Relaxed point defects in MgCaS2 (R-3m)

Each is one defect in a periodic cell, named by the atoms that it adds and removes. Nearby atoms may have rearranged, and its site needn't be the most stable one. Unless it was free, the lattice is the bulk crystal's, which may come from another functional.

Ca in place of one S atom (Ca13Mg12S23, charge +3, atomic moments summing to 0.2 μB), relaxed in r2SCAN+rVV10:
48
Lattice="-7.6845 2.2183 -6.2751 -1.9211 -7.7642 -6.2751 -9.6057 1.1092 6.2751" pbc="T T T"
Ca -9.635 -3.264 -9.599
S -5.847 -5.581 -7.714
S -11.507 -2.295 -7.725
S -7.764 -2.289 -7.708
Ca -9.549 -5.484 -6.676
Mg -15.456 -4.427 -6.3
Mg -9.608 -1.111 -6.311
Mg -12.128 -4.179 -6.224
Mg -7.09 -4.107 -6.164
S -7.744 -6.595 -4.97
S -3.871 -6.631 -4.913
S -9.588 -3.393 -4.949
S -17.326 -3.346 -4.885
S -11.567 -0.02 -4.923
S -7.675 -0.034 -4.913
S -13.613 -3.252 -4.739
S -5.554 -3.208 -4.731
Ca -9.649 1.083 -3.335
Ca -5.724 1.054 -3.315
Ca -5.762 -5.541 -3.185
Ca -11.544 -2.208 -3.166
Ca -7.677 -2.219 -3.183
Ca -13.451 1.091 -3.17
Ca -13.438 -5.54 -3.139
Ca -9.59 -5.534 -3.088
Ca -15.461 -2.267 -3.056
Ca -3.748 -2.168 -3.076
S -11.53 -4.423 -1.476
S -13.463 -1.115 -1.456
S -9.592 -1.079 -1.511
S -5.808 -1.066 -1.455
S -15.36 2.208 -1.478
S -11.5 2.212 -1.516
S -7.665 -4.427 -1.449
S -1.886 -1.092 -1.444
Mg -11.541 -0.007 -0.074
Mg -9.637 -3.4 -0.027
Mg -13.337 -3.289 -0.024
Mg -5.785 -3.34 -0.019
Mg -7.743 -0.628 0.047
Mg -3.841 -0.004 -0.042
Mg -15.28 0.076 -0.019
S -9.511 1.173 1.242
S -11.469 -2.156 1.387
S -13.368 1.13 1.39
S -7.705 -2.388 1.53
Ca -9.597 -1.105 3.136
Mg -9.61 1.107 6.243

Ca in place of one S atom (Ca13Mg12S23, charge +1, atomic moments summing to 0.4 μB), relaxed in r2SCAN+rVV10:
48
Lattice="-7.6845 2.2183 -6.2751 -1.9211 -7.7642 -6.2751 -9.6057 1.1092 6.2751" pbc="T T T"
Ca -9.647 -3.328 -9.444
S -5.721 -5.568 -7.73
S -7.689 -2.196 -7.719
S -11.55 -2.143 -7.732
Ca -9.521 -5.458 -6.56
Mg -12.099 -4.228 -6.453
Mg -15.481 -4.44 -6.308
Mg -7.062 -4.108 -6.274
Mg -9.605 -1.077 -6.274
S -3.851 -6.653 -4.87
S -7.659 -6.584 -4.919
S -17.329 -3.348 -4.874
S -9.539 -3.321 -4.89
S -11.513 0.011 -4.852
S -7.685 -0.004 -4.868
S -13.561 -3.286 -4.83
S -5.573 -3.218 -4.76
Ca -13.423 -5.555 -3.189
Ca -5.75 -5.534 -3.178
Ca -11.562 -2.235 -3.21
Ca -7.665 -2.21 -3.172
Ca -13.487 1.09 -3.22
Ca -5.786 1.077 -3.156
Ca -9.592 -5.535 -3.107
Ca -15.437 -2.254 -3.138
Ca -3.737 -2.16 -3.121
Ca -9.584 1.123 -3.084
S -11.54 -4.456 -1.482
S -7.675 -4.434 -1.458
S -9.707 -1.233 -1.505
S -5.7 -1.174 -1.458
S -13.484 -1.127 -1.471
S -15.396 2.214 -1.484
S -11.702 2.189 -1.514
S -1.878 -1.09 -1.448
Mg -7.761 -0.562 -0.175
Mg -11.569 -0.023 -0.054
Mg -9.657 -3.412 -0.036
Mg -13.334 -3.329 -0.023
Mg -5.737 -3.312 -0.035
Mg -3.809 -0.02 -0.007
Mg -0.017 -0.01 -0.005
Mg -15.317 0.096 -0.017
S -9.577 1.13 1.309
S -7.707 -2.326 1.438
S -11.489 -2.214 1.408
S -13.427 1.141 1.41
Ca -9.602 -1.09 3.089

Ca in place of one S atom (Ca13Mg12S23, charge -1, atomic moments summing to 0.4 μB), relaxed in r2SCAN+rVV10:
48
Lattice="-7.6845 2.2183 -6.2751 -1.9211 -7.7642 -6.2751 -9.6057 1.1092 6.2751" pbc="T T T"
Ca -9.64 -3.378 -9.272
S -5.579 -5.572 -7.756
S -7.618 -2.053 -7.754
S -11.555 -2.024 -7.744
Mg -12.066 -4.194 -6.631
Mg -7.107 -4.114 -6.49
Ca -9.572 -5.511 -6.382
Mg -15.493 -4.445 -6.294
Mg -9.597 -1.042 -6.259
S -3.819 -6.661 -4.86
S -7.617 -6.64 -4.865
S -13.534 -3.303 -4.887
S -9.56 -3.268 -4.853
S -7.677 0.025 -4.861
S -17.344 -3.358 -4.844
S -5.645 -3.257 -4.826
S -11.493 0.02 -4.817
Ca -13.412 -5.566 -3.218
Ca -5.719 -5.551 -3.187
Ca -15.425 -2.249 -3.184
Ca -11.574 -2.246 -3.232
Ca -7.667 -2.167 -3.178
Ca -3.755 -2.167 -3.2
Ca -13.498 1.085 -3.238
Ca -9.567 -5.523 -3.097
Ca -5.827 1.106 -2.988
Ca -9.553 1.139 -2.944
S -11.521 -4.477 -1.485
S -7.663 -4.423 -1.454
S -9.793 -1.308 -1.48
S -5.603 -1.23 -1.464
S -13.491 -1.132 -1.48
S -1.886 -1.091 -1.461
S -15.401 2.241 -1.485
S -11.798 2.164 -1.488
Mg -7.74 -0.57 -0.35
Mg -13.334 -3.359 -0.019
Mg -9.675 -3.427 -0.019
Mg -5.708 -3.295 -0.024
Mg -11.594 -0.038 -0.043
Mg -3.776 -0.03 0.013
Mg -0.027 -0.016 -0.001
Mg -15.342 0.113 -0.018
S -11.508 -2.259 1.425
S -7.708 -2.303 1.386
S -13.473 1.148 1.425
S -9.628 1.092 1.371
Ca -9.606 -1.072 3.061

Mg in place of one S atom (Ca12Mg13S23, charge -2), loosely relaxed in r2SCAN+rVV10:
48
Lattice="-7.6845 2.2183 -6.2751 -1.9211 -7.7642 -6.2751 -9.6057 1.1092 6.2751" pbc="T T T"
Ca -9.595 -3.391 -9.202
S -5.509 -5.597 -7.719
S -11.569 -2.053 -7.72
S -7.601 -1.975 -7.722
Mg -9.594 -5.539 -7.042
Mg -11.878 -4.262 -6.491
Mg -7.324 -4.233 -6.478
Mg -15.479 -4.429 -6.303
Mg -9.588 -1.053 -6.258
Mg -7.7 2.207 -6.272
S -7.657 -6.647 -4.912
S -13.525 -3.302 -4.877
S -9.59 -3.297 -4.91
S -5.715 -3.299 -4.851
S -3.799 -6.668 -4.82
S -17.333 -3.348 -4.844
S -11.493 0.017 -4.794
S -7.678 0.045 -4.817
Ca -13.394 -5.567 -3.213
Ca -5.721 -5.579 -3.164
Ca -9.574 -5.523 -3.246
Ca -11.556 -2.267 -3.205
Ca -7.691 -2.164 -3.162
Ca -3.811 -2.204 -3.186
Ca -13.497 1.113 -3.209
Ca -15.456 -2.272 -3.106
Ca -9.573 1.134 -2.935
Ca -5.81 1.155 -2.93
S -11.483 -4.491 -1.481
S -7.673 -4.43 -1.469
S -13.481 -1.124 -1.464
S -1.903 -1.094 -1.455
S -15.394 2.28 -1.487
S -9.776 -1.281 -1.447
S -5.635 -1.222 -1.445
S -11.762 2.163 -1.444
Mg -7.71 -0.395 -0.219
Mg -13.346 -3.362 -0.015
Mg -9.653 -3.422 -0.028
Mg -5.727 -3.305 -0.028
Mg -11.584 -0.031 -0.025
Mg -3.787 -0.014 0.023
Mg -15.352 0.108 -0.012
S -9.587 1.121 1.329
S -11.516 -2.267 1.447
S -7.703 -2.295 1.404
S -13.484 1.143 1.45
Ca -9.606 -1.053 3.06

Mg in place of one S atom (Ca12Mg13S23, charge +3, atomic moments summing to 0.3 μB), loosely relaxed in r2SCAN+rVV10:
48
Lattice="-7.6845 2.2183 -6.2751 -1.9211 -7.7642 -6.2751 -9.6057 1.1092 6.2751" pbc="T T T"
Ca -9.624 -3.263 -9.492
S -11.537 -2.222 -7.758
S -5.756 -5.574 -7.727
S -7.707 -2.201 -7.726
Mg -15.446 -4.432 -6.287
Mg -12.045 -4.175 -6.327
Mg -7.176 -4.145 -6.291
Mg -9.605 -1.073 -6.336
Mg -9.592 -5.536 -6.23
S -7.768 -6.599 -5.012
S -9.605 -3.425 -5.011
S -3.849 -6.643 -4.861
S -11.547 -0.009 -4.9
S -7.679 -0.01 -4.861
S -17.34 -3.354 -4.834
S -13.567 -3.274 -4.799
S -5.621 -3.243 -4.802
Ca -13.418 -5.533 -3.167
Ca -5.773 -5.526 -3.202
Ca -11.559 -2.23 -3.177
Ca -7.675 -2.235 -3.202
Ca -13.475 1.089 -3.178
Ca -9.65 1.085 -3.247
Ca -5.717 1.064 -3.217
Ca -15.42 -2.247 -3.099
Ca -3.773 -2.177 -3.135
Ca -9.599 -5.541 -3.033
S -11.533 -4.431 -1.456
S -13.453 -1.11 -1.472
S -9.615 -1.127 -1.527
S -5.774 -1.114 -1.483
S -1.882 -1.088 -1.47
S -15.368 2.212 -1.456
S -11.547 2.221 -1.527
S -7.676 -4.431 -1.443
Mg -7.72 -0.578 -0.052
Mg -11.561 -0.019 -0.087
Mg -3.81 -0.016 -0.062
Mg -9.641 -3.395 -0.013
Mg -13.354 -3.298 -0.023
Mg -5.769 -3.329 -0.032
Mg -0.014 -0.007 -0.005
Mg -15.298 0.067 -0.022
S -9.512 1.162 1.229
S -11.474 -2.177 1.402
S -13.387 1.137 1.401
S -7.699 -2.346 1.477
Ca -9.579 -1.089 3.109

Mg in place of one S atom (Ca12Mg13S23, charge +1, atomic moments summing to 0.3 μB), loosely relaxed in r2SCAN+rVV10:
48
Lattice="-7.6845 2.2183 -6.2751 -1.9211 -7.7642 -6.2751 -9.6057 1.1092 6.2751" pbc="T T T"
Ca -9.644 -3.343 -9.359
S -5.723 -5.557 -7.725
S -7.674 -2.179 -7.726
S -11.573 -2.121 -7.749
Mg -9.666 -5.582 -6.699
Mg -11.952 -4.176 -6.402
Mg -15.46 -4.43 -6.297
Mg -7.275 -4.2 -6.263
Mg -9.599 -1.08 -6.291
Mg -7.695 2.213 -6.27
S -7.733 -6.58 -4.977
S -9.569 -3.4 -4.974
S -3.841 -6.655 -4.839
S -17.334 -3.35 -4.817
S -13.531 -3.284 -4.829
S -5.64 -3.254 -4.82
S -11.491 0.023 -4.846
S -7.685 0.003 -4.839
Ca -13.416 -5.55 -3.188
Ca -5.777 -5.53 -3.19
Ca -11.531 -2.232 -3.196
Ca -7.679 -2.237 -3.19
Ca -3.764 -2.173 -3.163
Ca -13.462 1.114 -3.197
Ca -9.598 -5.538 -3.149
Ca -15.405 -2.239 -3.117
Ca -9.565 1.134 -3.068
Ca -5.797 1.086 -3.083
S -11.53 -4.454 -1.472
S -7.694 -4.441 -1.452
S -9.654 -1.205 -1.49
S -5.702 -1.198 -1.473
S -13.45 -1.108 -1.463
S -1.886 -1.089 -1.455
S -15.385 2.225 -1.474
S -11.634 2.226 -1.491
Mg -7.674 -0.5 -0.128
Mg -11.55 -0.013 -0.052
Mg -9.647 -3.408 -0.022
Mg -13.363 -3.329 -0.023
Mg -5.745 -3.316 -0.03
Mg -3.814 -0.008 -0.016
Mg -15.329 0.076 -0.022
S -9.527 1.155 1.252
S -7.689 -2.31 1.448
S -11.488 -2.229 1.42
S -13.438 1.151 1.419
Ca -9.595 -1.078 3.089

Mg in place of one S atom (Ca12Mg13S23, charge -1, atomic moments summing to 0.3 μB), loosely relaxed in r2SCAN+rVV10:
48
Lattice="-7.6845 2.2183 -6.2751 -1.9211 -7.7642 -6.2751 -9.6057 1.1092 6.2751" pbc="T T T"
Ca -9.641 -3.365 -9.263
S -5.62 -5.562 -7.729
S -11.576 -2.057 -7.726
S -7.629 -2.082 -7.732
Mg -9.647 -5.576 -7
Mg -11.887 -4.226 -6.478
Mg -15.47 -4.433 -6.301
Mg -7.343 -4.234 -6.339
Mg -9.596 -1.066 -6.266
Mg -7.698 2.211 -6.267
S -7.668 -6.62 -4.924
S -13.51 -3.302 -4.863
S -9.571 -3.318 -4.915
S -3.82 -6.661 -4.837
S -17.33 -3.35 -4.813
S -5.688 -3.281 -4.835
S -11.484 0.027 -4.806
S -7.678 0.024 -4.84
Ca -13.405 -5.562 -3.202
Ca -5.736 -5.561 -3.161
Ca -9.578 -5.527 -3.222
Ca -11.536 -2.247 -3.202
Ca -7.685 -2.179 -3.158
Ca -3.786 -2.187 -3.183
Ca -13.478 1.12 -3.206
Ca -15.406 -2.239 -3.129
Ca -9.549 1.139 -2.971
Ca -5.814 1.095 -2.988
S -11.509 -4.482 -1.477
S -7.687 -4.436 -1.453
S -9.741 -1.267 -1.452
S -13.464 -1.116 -1.464
S -1.89 -1.092 -1.455
S -11.726 2.188 -1.456
S -15.397 2.257 -1.478
S -5.642 -1.235 -1.449
Mg -7.687 -0.424 -0.211
Mg -9.656 -3.416 -0.025
Mg -13.365 -3.35 -0.023
Mg -5.729 -3.309 -0.019
Mg -11.563 -0.019 -0.03
Mg -3.8 -0.012 0.008
Mg -15.349 0.085 -0.023
S -9.567 1.136 1.305
S -11.508 -2.256 1.44
S -7.695 -2.284 1.412
S -13.471 1.145 1.438
Ca -9.598 -1.061 3.071

Mg in place of one S atom (Ca12Mg13S23, charge -3, atomic moments summing to 0.3 μB), loosely relaxed in r2SCAN+rVV10:
48
Lattice="-7.6845 2.2183 -6.2751 -1.9211 -7.7642 -6.2751 -9.6057 1.1092 6.2751" pbc="T T T"
Ca -9.59 -3.397 -9.245
S -5.545 -5.575 -7.701
S -11.558 -2.063 -7.693
S -7.605 -2.016 -7.699
Mg -9.583 -5.533 -7.268
Mg -11.808 -4.323 -6.428
Mg -7.387 -4.269 -6.402
Mg -15.458 -4.427 -6.3
Mg -9.595 -1.075 -6.232
Mg -7.701 2.208 -6.238
S -17.296 -3.328 -4.872
S -13.505 -3.318 -4.852
S -7.612 -6.669 -4.828
S -3.822 -6.654 -4.834
S -9.587 -3.258 -4.831
S -5.723 -3.303 -4.822
S -11.505 0.015 -4.779
S -7.674 0.017 -4.835
Ca -9.578 -5.53 -3.257
Ca -13.431 -5.58 -3.158
Ca -11.551 -2.248 -3.168
Ca -3.813 -2.201 -3.157
Ca -13.488 1.104 -3.169
Ca -5.701 -5.586 -3.116
Ca -15.451 -2.263 -3.096
Ca -7.69 -2.143 -3.118
Ca -9.543 1.147 -2.959
Ca -5.816 1.16 -2.972
S -11.485 -4.493 -1.47
S -7.67 -4.427 -1.461
S -15.397 2.281 -1.471
S -9.766 -1.262 -1.409
S -5.643 -1.21 -1.417
S -13.479 -1.127 -1.434
S -1.917 -1.108 -1.409
S -11.742 2.157 -1.41
Mg -7.726 -0.3 -0.156
Mg -13.364 -3.366 0.004
Mg -9.643 -3.407 -0.026
Mg -5.721 -3.302 -0.008
Mg -11.573 -0.025 0.027
Mg -3.807 -0.005 0.043
Mg -15.362 0.093 0.003
S -7.705 -2.271 1.421
S -9.666 1.077 1.447
S -11.531 -2.275 1.459
S -13.5 1.135 1.46
Ca -9.625 -1.079 3.114

One S vacancy (Ca24Mg24S47, charge +2), relaxed in r2SCAN+rVV10:
95
Lattice="-11.5268 6.655 0 -3.8423 -11.0917 -6.2751 -7.6845 -8.8733 6.2751" pbc="T T T"
S -11.481 -6.684 -4.88
S -9.601 -9.994 -4.847
S -5.741 -9.999 -4.813
S -7.675 -6.657 -4.848
S -15.368 -6.631 -4.811
S -13.471 -3.344 -4.813
Ca -5.894 -12.279 -3.273
Ca -3.842 -8.726 -3.274
Ca -13.316 -5.624 -3.27
Ca -15.368 -8.884 -3.15
Ca -7.693 -8.872 -3.155
Ca -11.519 -2.219 -3.152
Ca -13.416 -12.183 -3.106
Ca -9.616 -12.202 -3.14
Ca -11.515 -8.885 -3.139
Ca -9.593 -5.554 -3.14
Ca -5.77 -5.54 -3.141
Ca -7.687 -2.259 -3.108
S -13.443 -14.413 -1.436
S -9.594 -14.411 -1.445
S -19.213 -11.094 -1.428
S -15.368 -11.081 -1.426
S -11.509 -11.073 -1.422
S -7.613 -11.086 -1.445
S -9.606 -7.767 -1.429
S -5.735 -7.833 -1.445
S -17.254 -7.71 -1.446
S -13.486 -7.71 -1.442
S -7.695 -4.465 -1.422
S -3.846 -4.455 -1.447
S -11.595 -4.436 -1.442
S -13.478 -1.172 -1.447
S -9.617 -1.12 -1.428
S -5.769 -1.12 -1.437
S -11.527 2.216 -1.43
Mg -13.453 -16.612 -0.021
Mg -9.597 -16.615 -0.025
Mg -19.186 -13.316 -0.021
Mg -15.362 -13.312 -0.003
Mg -11.522 -13.283 -0.012
Mg -7.689 -13.309 -0.013
Mg -17.295 -10.019 0.009
Mg -13.443 -10.012 0.015
Mg -9.634 -9.97 0.013
Mg -11.528 -6.657 -0.003
Mg -3.846 -6.655 -0.013
Mg -7.711 -6.641 0.012
Mg -9.579 -3.32 0.016
Mg -5.786 -3.349 -0.012
Mg -1.938 -3.35 -0.026
Mg -11.5 0.018 0.009
Mg -7.682 -0.009 -0.002
Mg -3.869 -0.012 -0.022
Mg -9.59 3.305 -0.021
Mg -5.982 -9.859 0.154
Mg -15.371 -6.911 0.154
Mg -13.229 -3.202 0.154
S -17.244 -5.521 1.348
S -13.5 -5.518 1.346
S -15.37 -2.275 1.348
S -11.52 -15.476 1.397
S -17.294 -12.219 1.432
S -13.448 -12.208 1.434
S -9.589 -12.188 1.425
S -19.202 -8.87 1.419
S -11.548 -8.862 1.43
S -5.769 -5.571 1.426
S -9.629 -5.537 1.431
S -3.886 -2.255 1.398
S -7.681 -2.219 1.435
S -13.45 1.096 1.421
S -9.594 1.118 1.434
S -15.376 -8.949 1.485
S -7.75 -8.838 1.488
S -11.467 -2.179 1.487
Ca -9.594 -14.406 3.129
Ca -11.531 -11.094 3.132
Ca -17.298 -7.772 3.149
Ca -13.446 -7.771 3.15
Ca -3.851 -4.457 3.132
Ca -15.369 -4.44 3.141
Ca -7.687 -4.436 3.134
Ca -9.638 -7.748 3.171
Ca -19.216 -4.441 3.151
Ca -11.523 -4.439 3.151
Ca -17.291 -1.106 3.153
Ca -13.45 -1.101 3.151
S -15.368 -6.662 4.826
S -17.288 -3.331 4.845
S -13.443 -3.329 4.827
S -9.611 -9.989 4.854
S -11.533 -6.654 4.855
S -7.684 -6.651 4.855
Mg -7.688 -8.874 6.26
Mg -13.427 -5.561 6.261

S in place of one Ca atom (Ca23Mg24S49, charge +2), relaxed in r2SCAN+rVV10:
96
Lattice="-11.5268 6.655 0 -3.8423 -11.0917 -6.2751 -7.6845 -8.8733 6.2751" pbc="T T T"
Mg -15.353 -4.437 -6.269
S -9.643 -9.977 -4.927
S -11.513 -6.673 -4.854
S -5.75 -10.002 -4.842
S -15.381 -6.655 -4.803
S -7.649 -6.652 -4.814
S -13.423 -3.338 -4.825
Ca -11.508 -8.882 -3.164
Ca -7.654 -8.907 -3.171
Ca -13.445 -12.201 -3.118
Ca -9.594 -12.203 -3.131
Ca -15.348 -8.882 -3.135
Ca -17.281 -5.547 -3.116
Ca -13.435 -5.545 -3.131
Ca -9.593 -5.547 -3.138
Ca -5.744 -5.538 -3.136
Ca -15.353 -2.222 -3.146
Ca -11.513 -2.244 -3.129
S -9.655 -14.464 -1.48
S -9.527 -7.821 -1.486
S -5.753 -7.755 -1.467
S -13.42 -1.09 -1.458
S -13.428 -14.423 -1.424
S -19.2 -11.086 -1.42
S -15.352 -11.072 -1.43
S -11.497 -11.086 -1.435
S -7.626 -11.137 -1.353
S -17.305 -7.748 -1.379
S -13.398 -7.744 -1.383
S -15.351 -4.46 -1.384
S -7.689 -4.445 -1.419
S -3.831 -4.43 -1.43
S -9.57 -1.114 -1.414
S -5.781 -1.11 -1.426
S -11.49 2.226 -1.44
S -11.565 -4.487 -1.348
Mg -7.886 -13.443 -0.139
Mg -15.355 -6.751 -0.108
Mg -11.299 -6.793 -0.142
Mg -13.417 -16.643 0.012
Mg -17.183 -16.515 0.026
Mg -19.196 -13.336 -0.042
Mg -15.358 -13.311 -0.005
Mg -11.537 -13.32 -0.006
Mg -21.144 -10.026 -0.003
Mg -17.286 -10.013 0.002
Mg -13.429 -10.012 0
Mg -9.56 -10.012 0.009
Mg -5.701 -9.837 -0.031
Mg -7.645 -6.665 -0.005
Mg -9.617 -3.369 0.022
Mg -5.745 -3.375 0.016
Mg -13.477 -3.187 -0.019
Mg -15.356 0.001 0.003
Mg -11.523 0.008 0.006
Mg -3.828 -0.01 0.001
Mg -13.454 3.318 0.014
Mg -9.683 3.442 0.034
Mg -7.672 -0.256 0.142
S -11.502 -15.524 1.432
S -17.281 -12.202 1.447
S -13.423 -12.192 1.431
S -9.531 -12.205 1.433
S -19.195 -8.851 1.425
S -11.511 -8.857 1.414
S -7.663 -8.885 1.429
S -15.352 -8.847 1.443
S -9.674 -5.58 1.434
S -5.766 -5.577 1.435
S -15.352 -2.201 1.401
S -11.516 -2.224 1.436
S -13.421 1.105 1.448
S -9.541 1.122 1.355
S -7.686 -2.303 1.489
S -3.842 -2.22 1.452
S -16.957 -5.406 1.697
S -13.762 -5.403 1.689
S -15.366 -4.795 2.962
Ca -15.356 -11.11 3.127
Ca -11.504 -11.102 3.132
Ca -21.121 -7.754 3.14
Ca -17.317 -7.846 3.148
Ca -13.384 -7.841 3.139
Ca -9.592 -7.776 3.147
Ca -7.708 -4.511 3.138
Ca -15.367 2.19 3.122
Ca -19.201 -4.392 3.205
Ca -11.519 -4.397 3.204
Ca -17.245 -1.166 3.15
Ca -13.462 -1.152 3.152
S -15.351 -6.289 4.494
S -11.531 -6.654 4.837
S -7.68 -6.685 4.846
S -9.615 -9.988 4.854
S -17.283 -3.336 4.865
S -13.421 -3.318 4.871

One Ca vacancy (Ca23Mg24S48, charge -2), relaxed in r2SCAN+rVV10:
95
Lattice="-11.5268 6.655 0 -3.8423 -11.0917 -6.2751 -7.6845 -8.8733 6.2751" pbc="T T T"
S -9.592 -9.987 -4.825
S -5.752 -9.989 -4.85
S -15.377 -6.668 -4.823
S -11.523 -6.657 -4.816
S -7.673 -6.664 -4.825
S -13.441 -3.313 -4.824
Ca -9.604 -12.201 -3.137
Ca -15.374 -8.886 -3.137
Ca -11.529 -8.879 -3.14
Ca -7.682 -8.874 -3.136
Ca -17.291 -5.551 -3.133
Ca -13.446 -5.547 -3.137
Ca -9.602 -5.54 -3.141
Ca -5.762 -5.547 -3.137
Ca -15.364 -2.215 -3.133
Ca -11.518 -2.208 -3.137
S -17.288 -7.78 -1.45
S -15.369 -4.437 -1.458
S -13.433 -1.103 -1.45
S -13.445 -14.429 -1.44
S -9.597 -14.418 -1.43
S -19.21 -11.094 -1.428
S -15.377 -11.096 -1.436
S -11.529 -11.098 -1.431
S -7.693 -11.084 -1.447
S -13.452 -7.779 -1.45
S -9.614 -7.759 -1.425
S -5.774 -7.76 -1.448
S -11.516 -4.425 -1.45
S -7.681 -4.431 -1.431
S -3.838 -4.444 -1.429
S -9.606 -1.099 -1.436
S -5.753 -1.107 -1.44
S -11.525 2.218 -1.428
Mg -19.209 -13.371 -0.059
Mg -9.551 3.355 -0.058
Mg -13.447 -16.638 -0.006
Mg -15.402 -13.327 -0.015
Mg -11.526 -13.311 0.001
Mg -21.119 -9.995 0.005
Mg -17.289 -9.983 0.001
Mg -13.458 -9.972 -0.004
Mg -9.603 -9.983 0.008
Mg -7.682 -6.657 0.008
Mg -19.174 -6.64 0.017
Mg -11.562 -6.635 0.013
Mg -9.62 -3.323 -0.004
Mg -5.762 -3.328 0.001
Mg -15.363 -0.039 0.016
Mg -11.525 -0.001 0.001
Mg -7.686 0.037 -0.014
Mg -3.842 0 -0.006
Mg -13.43 3.322 0.005
Mg -15.369 -6.596 0.062
Mg -17.235 -3.358 0.064
Mg -13.499 -3.357 0.06
S -11.52 -15.524 1.433
S -13.453 -12.202 1.432
S -9.605 -12.193 1.44
S -19.2 -8.871 1.438
S -15.367 -8.874 1.43
S -11.532 -8.878 1.441
S -7.688 -8.871 1.431
S -17.326 -5.565 1.372
S -13.412 -5.566 1.372
S -9.604 -5.538 1.44
S -5.77 -5.55 1.44
S -15.371 -2.177 1.372
S -11.525 -2.22 1.43
S -7.685 -2.213 1.432
S -3.842 -2.226 1.433
S -13.445 1.099 1.438
S -17.288 -12.186 1.451
S -9.617 1.101 1.451
Ca -15.37 -11.077 3.141
Ca -11.521 -11.087 3.138
Ca -21.116 -7.758 3.137
Ca -9.604 -7.765 3.138
Ca -17.238 -7.678 3.138
Ca -13.494 -7.679 3.137
Ca -19.112 -4.436 3.14
Ca -11.623 -4.439 3.137
Ca -7.686 -4.444 3.138
Ca -17.241 -1.195 3.14
Ca -13.497 -1.197 3.138
Ca -9.619 -1.116 3.14
Ca -15.366 2.201 3.137
S -9.603 -9.991 4.837
S -11.519 -6.659 4.845
S -7.676 -6.653 4.837
S -15.364 -6.698 4.905
S -17.323 -3.308 4.906
S -13.408 -3.309 4.905
Mg -13.498 -5.516 6.213
Mg -19.173 -2.24 6.264
